Relaxed point defects in SrPdCu (Imma)

Each is one defect in a periodic cell, named by the atoms that it adds and removes. Nearby atoms may have rearranged, and its site needn't be the most stable one. Unless it was free, the lattice is the bulk crystal's, which may come from another functional.

One Cu vacancy (Cu15Pd16Sr16), relaxed in r2SCAN:
47
Lattice="-10.5788 0 0 -5.2894 -5.7103 -7.712 21.1576 0 15.424" pbc="T T T"
Pd -10.609 -5.709 -7.701
Cu -9.256 -4.283 -5.784
Cu -11.812 -4.283 -5.698
Pd -7.904 -5.709 -3.867
Pd -2.544 -5.709 -3.805
Pd -13.123 -2.856 -3.805
Sr -5.208 -4.283 -3.019
Sr -10.511 -4.283 -2.865
Cu -9.242 -1.42 -1.913
Cu -6.612 -1.428 -1.928
Cu -1.322 -1.428 -1.928
Sr -7.867 -4.283 -0.951
Sr -2.631 -4.283 -0.943
Pd -5.287 -5.708 -0.01
Pd -5.287 -2.857 -0.01
Pd 0.018 -2.852 0.008
Sr -2.661 -1.426 0.93
Sr -7.931 -1.415 0.972
Cu -1.322 -4.283 1.93
Cu 1.322 -4.283 1.928
Cu 3.967 -4.283 1.926
Cu 6.612 -4.283 1.928
Sr -0.003 -1.415 2.884
Sr 5.306 -1.426 2.926
Pd 2.626 -2.852 3.848
Pd 7.931 -5.708 3.866
Pd 7.931 -2.857 3.866
Sr 5.275 -4.283 4.799
Sr 10.511 -4.283 4.807
Cu 1.308 -1.42 5.769
Cu 3.967 -1.428 5.784
Cu 6.626 -1.435 5.799
Cu 9.256 -1.428 5.784
Sr 13.156 -4.283 6.721
Sr 7.852 -4.283 6.875
Pd 15.768 -5.709 7.661
Pd 5.189 -2.856 7.661
Pd 10.549 -2.857 7.723
Pd 5.308 -0.004 7.72
Sr 2.628 -1.429 8.642
Sr 7.937 -1.44 8.684
Cu 14.457 -4.283 9.554
Sr 10.595 -1.429 10.638
Sr 15.865 -1.44 10.596
Pd 13.253 -2.857 11.557
Pd 7.916 -0.004 11.56
Cu 17.176 -1.435 13.481
